Relaxed structures from a DFT study of these cases:
- As in place of one Cu atom in the top plane of the Cu(100) surface
- As in place of one Cu atom 1.8 Å below the Cu(100) surface
- As in place of one Cu atom 3.6 Å below the Cu(100) surface
- As in place of one Cu atom 5.4 Å below the Cu(100) surface

They can include metastable forms, forms that only their symmetry keeps from distorting, and reference structures, such as a clean host or a free molecule. Many lattices were held, and may come from another functional. Learned potentials proposed many of the starting structures, and made any amorphous part.

A slab (1 As and 62 Cu atoms), relaxed in rev-vdW-DF2 with the first 18 atoms held:
63
Lattice="7.6515 0 0 0 7.6515 0 0 0 24.3" pbc="T T F"
Cu 1.275 1.275 5.5
Cu 3.826 1.275 5.5
Cu 6.376 1.275 5.5
Cu 1.275 3.826 5.5
Cu 3.826 3.826 5.5
Cu 6.376 3.826 5.5
Cu 1.275 6.376 5.5
Cu 3.826 6.376 5.5
Cu 6.376 6.376 5.5
Cu 0 0 7.303
Cu 2.55 0 7.303
Cu 5.101 0 7.303
Cu 0 2.55 7.303
Cu 2.55 2.55 7.303
Cu 5.101 2.55 7.303
Cu 0 5.101 7.303
Cu 2.55 5.101 7.303
Cu 5.101 5.101 7.303
Cu 1.276 1.276 9.114
Cu 3.824 1.276 9.115
Cu 6.375 1.275 9.116
Cu 1.276 3.824 9.115
Cu 3.824 3.824 9.116
Cu 6.375 3.825 9.117
Cu 1.275 6.375 9.116
Cu 3.825 6.375 9.117
Cu 6.375 6.375 9.113
Cu 0.001 0.001 10.923
Cu 2.549 0.004 10.917
Cu 5.098 0.001 10.923
Cu 0.004 2.549 10.917
Cu 2.549 2.549 10.937
Cu 5.095 2.549 10.917
Cu 0.001 5.098 10.923
Cu 2.549 5.095 10.917
Cu 5.098 5.098 10.923
Cu 1.266 1.266 12.743
Cu 3.831 1.267 12.742
Cu 6.373 1.275 12.725
Cu 1.267 3.831 12.742
Cu 3.831 3.831 12.742
Cu 6.373 3.82 12.724
Cu 1.275 6.374 12.725
Cu 3.82 6.374 12.724
Cu 6.373 6.373 12.718
Cu 2.545 2.545 14.524
Cu 5.106 2.546 14.545
Cu 7.637 2.545 14.545
Cu 2.546 5.105 14.545
Cu 5.106 5.106 14.542
Cu 7.638 5.105 14.541
Cu 2.546 7.637 14.545
Cu 5.105 7.638 14.542
Cu 7.638 7.638 14.542
Cu 1.286 1.286 16.294
Cu 3.803 1.286 16.293
Cu 6.37 1.282 16.335
Cu 1.286 3.803 16.293
Cu 3.803 3.803 16.292
Cu 6.37 3.809 16.336
Cu 1.282 6.37 16.335
Cu 3.808 6.37 16.336
As 6.372 6.371 16.547

A slab (1 As and 62 Cu atoms), relaxed in rev-vdW-DF2 with the first 18 atoms held:
63
Lattice="7.6515 0 0 0 7.6515 0 0 0 24.3" pbc="T T F"
Cu 1.275 1.275 5.5
Cu 3.826 1.275 5.5
Cu 6.376 1.275 5.5
Cu 1.275 3.826 5.5
Cu 3.826 3.826 5.5
Cu 6.376 3.826 5.5
Cu 1.275 6.376 5.5
Cu 3.826 6.376 5.5
Cu 6.376 6.376 5.5
Cu 0 0 7.303
Cu 2.55 0 7.303
Cu 5.101 0 7.303
Cu 0 2.55 7.303
Cu 2.55 2.55 7.303
Cu 5.101 2.55 7.303
Cu 0 5.101 7.303
Cu 2.55 5.101 7.303
Cu 5.101 5.101 7.303
Cu 1.276 1.276 9.115
Cu 3.826 1.274 9.117
Cu 6.376 1.276 9.115
Cu 1.274 3.826 9.117
Cu 3.826 3.826 9.121
Cu 6.378 3.826 9.117
Cu 1.275 6.376 9.115
Cu 3.826 6.378 9.116
Cu 6.376 6.376 9.115
Cu 0 0 10.931
Cu 2.55 0 10.927
Cu 5.101 0 10.927
Cu 0 2.551 10.927
Cu 2.551 2.551 10.927
Cu 5.101 2.551 10.927
Cu 0 5.101 10.927
Cu 2.551 5.101 10.927
Cu 5.101 5.101 10.927
Cu 1.296 1.297 12.738
Cu 3.826 1.282 12.742
Cu 6.355 1.297 12.738
Cu 1.282 3.826 12.742
Cu 3.826 3.826 12.742
Cu 6.369 3.826 12.742
Cu 1.296 6.356 12.738
Cu 3.826 6.37 12.742
Cu 6.355 6.356 12.738
As 0 0.001 14.562
Cu 2.587 0.001 14.572
Cu 5.064 0.001 14.572
Cu 0 2.588 14.572
Cu 2.562 2.563 14.571
Cu 5.089 2.563 14.571
Cu 0 5.066 14.572
Cu 2.562 5.09 14.571
Cu 5.089 5.09 14.571
Cu 3.826 1.281 16.349
Cu 1.28 3.827 16.348
Cu 6.371 3.827 16.349
Cu 3.825 6.371 16.348
Cu 1.309 1.311 16.362
Cu 6.342 1.311 16.362
Cu 3.826 3.826 16.354
Cu 1.309 6.343 16.362
Cu 6.341 6.343 16.362

A slab (1 As and 62 Cu atoms), relaxed in rev-vdW-DF2 with the first 18 atoms held:
63
Lattice="7.6515 0 0 0 7.6515 0 0 0 24.3" pbc="T T F"
Cu 1.275 1.275 5.5
Cu 3.826 1.275 5.5
Cu 6.376 1.275 5.5
Cu 1.275 3.826 5.5
Cu 3.826 3.826 5.5
Cu 6.376 3.826 5.5
Cu 1.275 6.376 5.5
Cu 3.826 6.376 5.5
Cu 6.376 6.376 5.5
Cu 0 0 7.303
Cu 2.55 0 7.303
Cu 5.101 0 7.303
Cu 0 2.55 7.303
Cu 2.55 2.55 7.303
Cu 5.101 2.55 7.303
Cu 0 5.101 7.303
Cu 2.55 5.101 7.303
Cu 5.101 5.101 7.303
Cu 1.276 1.276 9.103
Cu 3.827 1.276 9.114
Cu 6.374 1.276 9.113
Cu 1.276 3.828 9.114
Cu 3.827 3.827 9.118
Cu 6.375 3.827 9.117
Cu 1.276 6.375 9.113
Cu 3.827 6.375 9.117
Cu 6.375 6.375 9.116
Cu 5.102 0 10.935
Cu 2.569 2.57 10.909
Cu 5.102 2.553 10.935
Cu 7.632 2.57 10.908
Cu 2.552 5.102 10.936
Cu 5.102 5.102 10.927
Cu 7.651 5.102 10.935
Cu 2.569 7.632 10.908
Cu 7.632 7.632 10.907
As 1.275 1.275 12.743
Cu 3.859 1.277 12.763
Cu 6.346 1.277 12.763
Cu 3.838 3.838 12.759
Cu 6.368 3.838 12.759
Cu 1.277 3.859 12.764
Cu 1.277 6.347 12.763
Cu 3.838 6.369 12.759
Cu 6.368 6.369 12.758
Cu 2.563 2.564 14.613
Cu 5.102 2.555 14.587
Cu 7.637 2.565 14.615
Cu 2.555 5.103 14.587
Cu 5.103 5.103 14.59
Cu 7.648 5.103 14.587
Cu 2.563 7.638 14.614
Cu 5.102 7.649 14.587
Cu 7.637 7.639 14.616
Cu 1.276 1.277 16.372
Cu 3.834 1.277 16.356
Cu 6.368 1.277 16.358
Cu 1.276 3.836 16.356
Cu 3.83 3.831 16.354
Cu 6.372 3.832 16.356
Cu 1.276 6.37 16.358
Cu 3.831 6.373 16.355
Cu 6.372 6.373 16.357

A slab (1 As and 62 Cu atoms), relaxed in rev-vdW-DF2 with the first 18 atoms held:
63
Lattice="7.6515 0 0 0 7.6515 0 0 0 24.3" pbc="T T F"
Cu 1.275 1.275 5.5
Cu 3.826 1.275 5.5
Cu 6.376 1.275 5.5
Cu 1.275 3.826 5.5
Cu 3.826 3.826 5.5
Cu 6.376 3.826 5.5
Cu 1.275 6.376 5.5
Cu 3.826 6.376 5.5
Cu 6.376 6.376 5.5
Cu 0 0 7.303
Cu 2.55 0 7.303
Cu 5.101 0 7.303
Cu 0 2.55 7.303
Cu 2.55 2.55 7.303
Cu 5.101 2.55 7.303
Cu 0 5.101 7.303
Cu 2.55 5.101 7.303
Cu 5.101 5.101 7.303
Cu 1.296 1.296 9.105
Cu 3.826 1.276 9.121
Cu 6.355 1.296 9.105
Cu 1.276 3.826 9.121
Cu 3.826 3.826 9.118
Cu 6.375 3.826 9.121
Cu 1.296 6.356 9.105
Cu 3.826 6.375 9.121
Cu 6.355 6.356 9.105
As 0 0 10.946
Cu 2.581 0 10.943
Cu 5.07 0 10.944
Cu 0 2.582 10.943
Cu 2.562 2.562 10.944
Cu 5.09 2.562 10.944
Cu 0 5.07 10.943
Cu 2.561 5.09 10.944
Cu 5.09 5.09 10.944
Cu 1.295 1.296 12.786
Cu 3.826 1.276 12.769
Cu 6.356 1.296 12.786
Cu 1.276 3.826 12.769
Cu 3.826 3.826 12.771
Cu 6.376 3.826 12.769
Cu 1.295 6.357 12.786
Cu 3.825 6.376 12.769
Cu 6.356 6.356 12.786
Cu 0 0.001 14.606
Cu 2.549 0.001 14.589
Cu 5.103 0.001 14.589
Cu -0.001 2.549 14.589
Cu 2.551 2.552 14.588
Cu 5.1 2.552 14.588
Cu 0 5.103 14.589
Cu 2.551 5.101 14.588
Cu 5.1 5.101 14.588
Cu 1.278 1.279 16.349
Cu 3.826 1.274 16.347
Cu 6.373 1.279 16.349
Cu 1.273 3.827 16.347
Cu 3.826 3.827 16.341
Cu 6.378 3.827 16.347
Cu 1.279 6.374 16.349
Cu 3.826 6.379 16.346
Cu 6.373 6.374 16.349
